Relaxed surfaces of Pt2Te3 (R-3c)

Miller indices refer to the conventional cell with roughly a = 6.9 Å, c = 17.9 Å. A slab's termination, or an adsorbate's site, needn't be the most stable one. Unless it was free, the lattice is the bulk crystal's, which may come from another functional.

A (0001) slab (8 Pt and 12 Te atoms), relaxed in RPBE with the first 8 atoms held:
20
Lattice="7.0114 0 0 -3.5057 6.0721 0 0 0 25.9136" pbc="T T F"
Te 1.044 2.24 11.423
Te -2.088 4.048 11.423
Te 1.044 5.856 11.423
Pt 0 0 12.647
Pt 0 4.048 13.266
Te 2.088 0 14.491
Te -1.044 1.808 14.491
Te 2.462 4.264 14.491
Te 2.352 0.172 8.506
Te 5.687 1.951 8.506
Te 2.479 3.949 8.506
Pt 0 4.048 9.67
Pt 0 0 9.823
Pt 3.506 2.024 10.13
Pt 3.506 2.024 15.784
Pt 0 4.048 16.09
Pt 0 0 16.244
Te 4.533 0.099 17.408
Te 1.325 2.097 17.408
Te 4.659 3.876 17.408

A (0001) slab (8 Pt and 12 Te atoms), relaxed in RPBE with the first 10 atoms held:
20
Lattice="7.0114 0 0 -3.5057 6.0721 0 0 0 25.9136" pbc="T T F"
Te 2.352 0.172 7.256
Te 5.687 1.951 7.256
Te 2.479 3.949 7.256
Pt 0 4.048 8.42
Pt 0 0 8.573
Pt 3.506 2.024 8.88
Te 1.044 2.24 10.173
Te -2.088 4.048 10.173
Te 1.044 5.856 10.173
Pt 0 0 11.397
Pt 0 4.048 12.044
Te 2.169 0.02 13.464
Te 5.91 1.869 13.464
Te 2.438 4.184 13.464
Pt 3.506 2.024 14.81
Pt 0 4.048 14.922
Pt 0 0 15.109
Te 4.567 0.04 16.332
Te 1.257 2.097 16.332
Te 4.693 3.935 16.332
